Relaxed structures: P42/mnm IrO2(110) on Fm-3m CoSi2(110)

3 cells of IrO2(110) on 3 of CoSi2(110), with [1-10] along [1-1-2]; the film is strained by +2.8% and −3.0% in the plane and +0.7% along its normal. The learned potential PET-MAD placed the film on the substrate, for up to three pairs of terminations. DFT then relaxed up to 6 Å on each side of the interface, with the rest of the substrate held and the rest of the film rigid, and the same atoms of each slab alone.

The interface (21 Co, 24 Ir, 48 O and 42 Si atoms), relaxed in r2SCAN+rVV10:
135
Lattice="3.7533 5.3079 0 -7.5065 5.3079 0 0 0 38.4" pbc="T T F"
Co -0.004 0.003 6.904
Co -3.758 5.311 6.904
Co -0.005 5.311 6.904
Si -5.633 4.032 6.968
Si -1.88 4.032 6.968
Si 1.873 4.032 6.968
Si -5.633 6.587 6.973
Si -1.879 6.587 6.973
Si 1.874 6.587 6.973
Si 0 1.322 8.747
Si -3.753 3.993 8.747
Si 0 3.993 8.747
Si -3.753 6.63 8.747
Si 0 6.63 8.747
Si -3.753 9.3 8.747
Co -1.877 2.657 8.774
Co 1.876 2.657 8.774
Co -1.877 7.964 8.774
Co -0.002 0.001 10.615
Si -1.877 1.327 10.648
Si -5.63 3.986 10.649
Si -1.877 3.987 10.649
Si 1.876 3.987 10.649
Co -3.755 5.309 10.615
Co -0.002 5.309 10.615
Si -5.63 6.635 10.648
Si -1.877 6.635 10.648
Si 0 1.327 12.498
Co -1.877 2.654 12.498
Co 1.877 2.654 12.498
Si -3.753 3.981 12.498
Si 0 3.981 12.498
Si -3.753 6.635 12.498
Si 0 6.635 12.498
Co -1.877 7.962 12.498
Si -3.753 9.289 12.498
Co 0.007 0.024 14.383
Si -5.627 3.987 14.363
Si -1.887 3.961 14.394
Si 1.891 3.984 14.391
Co -3.753 5.307 14.351
Co -0.006 5.283 14.383
Si -1.878 6.628 14.363
Si 1.864 6.631 14.39
Si -5.619 6.653 14.394
Si 0.069 1.356 16.248
Si -0.067 3.95 16.248
Si -3.759 4.003 16.243
Si -3.745 6.61 16.244
Co -1.875 7.96 16.221
Co -1.935 2.611 16.305
Si -0.043 6.58 16.26
Co -5.569 8.002 16.305
Si -3.707 9.341 16.259
Si -5.528 4.014 18.013
Si 1.914 4.026 18.015
Si -1.975 6.597 18.012
Si 1.844 6.587 18.016
Co 0.06 0.102 18.129
Co -0.057 5.202 18.128
Co -3.751 5.306 18.117
Si -1.886 3.945 18.169
Si -5.618 6.667 18.169
O -1.874 7.958 19.239
O 2.966 4.235 19.419
O 0.791 6.374 19.419
Ir -1.239 3.593 20.499
Ir -6.265 7.014 20.499
O -0.739 1.62 20.609
O 0.742 3.679 20.609
Ir -3.752 5.303 20.557
O -3.215 3.44 20.709
O -5.746 5.087 20.682
O -1.758 5.52 20.683
O -4.289 7.167 20.709
Ir 1.878 5.303 20.787
Ir -0.578 7.153 20.755
Ir -3.172 8.761 20.755
O 0.654 6.256 21.985
O -1.875 7.957 21.97
O -4.405 9.657 21.985
O 1.244 1.76 22.639
O -1.242 3.535 22.639
O -3.752 5.301 22.684
O -1.137 1.03 23.903
Ir 0.001 2.648 23.883
O -3.644 2.81 23.919
O 1.138 4.265 23.904
Ir -2.497 4.42 23.894
O -6.149 4.569 23.911
O -1.355 6.034 23.911
Ir -5.007 6.183 23.894
Ir 0.627 6.195 23.919
O -3.861 7.794 23.919
Ir -1.876 7.955 23.916
Ir -4.379 9.717 23.919
O -1.252 3.53 25.146
O -3.754 5.299 25.146
O -6.256 7.068 25.146
O 0.627 6.188 25.852
O -1.875 7.958 25.852
O -4.377 9.727 25.852
O -0.733 1.611 27.125
O -3.236 3.38 27.125
Ir -1.25 3.535 27.108
O 0.734 3.685 27.097
O -5.738 5.149 27.125
Ir -3.752 5.304 27.108
Ir 1.877 5.303 27.105
O -1.768 5.454 27.097
Ir -6.254 7.074 27.108
Ir -0.625 7.073 27.105
O -4.27 7.224 27.097
Ir -3.127 8.842 27.105
O 0.607 6.161 28.336
O -1.895 7.931 28.336
O -4.397 9.7 28.336
O -1.235 3.559 29.055
O -3.737 5.328 29.055
O -6.24 7.098 29.055
Ir 3.149 4.452 30.246
Ir 0.647 6.221 30.246
Ir -1.856 7.991 30.246
Ir 0.021 2.682 30.339
Ir -2.481 4.452 30.339
Ir -4.983 6.221 30.339
O -1.126 1.059 30.375
O -3.628 2.828 30.375
O 1.168 4.303 30.387
O -6.13 4.597 30.375
O -1.334 6.072 30.387
O -3.837 7.841 30.387
O 1.266 1.788 31.517
O -1.237 3.558 31.517
O -3.739 5.327 31.517

The strained slab of P42/mnm IrO2(110) alone (24 Ir and 48 O atoms), relaxed in r2SCAN+rVV10:
72
Lattice="3.7533 5.3079 0 -7.5065 5.3079 0 0 0 25.6" pbc="T T F"
O 0.64 6.205 6.78
O -1.862 7.975 6.78
O -4.365 9.744 6.78
O -0.712 1.639 7.951
O -3.214 3.408 7.951
O 0.752 3.709 7.97
O -5.716 5.177 7.951
Ir 1.898 5.33 7.973
O -1.75 5.479 7.97
Ir -0.604 7.1 7.973
O -4.253 7.248 7.97
Ir -3.107 8.869 7.973
Ir -1.23 3.561 8.059
Ir -3.732 5.331 8.059
Ir -6.234 7.1 8.059
O 0.639 6.204 9.242
O -1.863 7.973 9.242
O -4.365 9.742 9.242
O -1.281 3.487 9.964
O -3.783 5.256 9.964
O -6.286 7.025 9.964
O -1.147 1.023 11.202
Ir -0.002 2.642 11.201
O -3.649 2.792 11.202
O 1.141 4.259 11.176
Ir -2.504 4.411 11.201
O -6.152 4.562 11.202
O -1.361 6.029 11.175
Ir -5.006 6.18 11.201
Ir 0.624 6.182 11.187
O -3.863 7.798 11.175
Ir -1.878 7.952 11.187
Ir -4.38 9.721 11.187
O -1.253 3.527 12.447
O -3.755 5.296 12.447
O -6.257 7.066 12.447
O 0.626 6.186 13.153
O -1.876 7.955 13.153
O -4.378 9.724 13.153
O -0.734 1.608 14.426
O -3.237 3.377 14.426
Ir -1.251 3.533 14.409
O 0.733 3.683 14.398
O -5.739 5.147 14.426
Ir -3.753 5.302 14.409
Ir 1.876 5.301 14.405
O -1.769 5.452 14.398
Ir -6.255 7.071 14.409
Ir -0.626 7.07 14.405
O -4.271 7.221 14.398
Ir -3.128 8.839 14.405
O 0.606 6.159 15.636
O -1.896 7.928 15.636
O -4.398 9.697 15.636
O -1.236 3.556 16.356
O -3.738 5.326 16.356
O -6.241 7.095 16.356
Ir 0.646 6.219 17.547
Ir -1.857 7.988 17.547
Ir -4.359 9.757 17.547
Ir 0.02 2.68 17.64
Ir -2.482 4.449 17.64
Ir -4.984 6.218 17.64
O -1.127 1.056 17.675
O -3.629 2.825 17.675
O 1.167 4.3 17.688
O -6.131 4.595 17.675
O -1.335 6.069 17.688
O -3.838 7.839 17.688
O -1.238 3.555 18.818
O -3.74 5.324 18.818
O -6.242 7.094 18.818
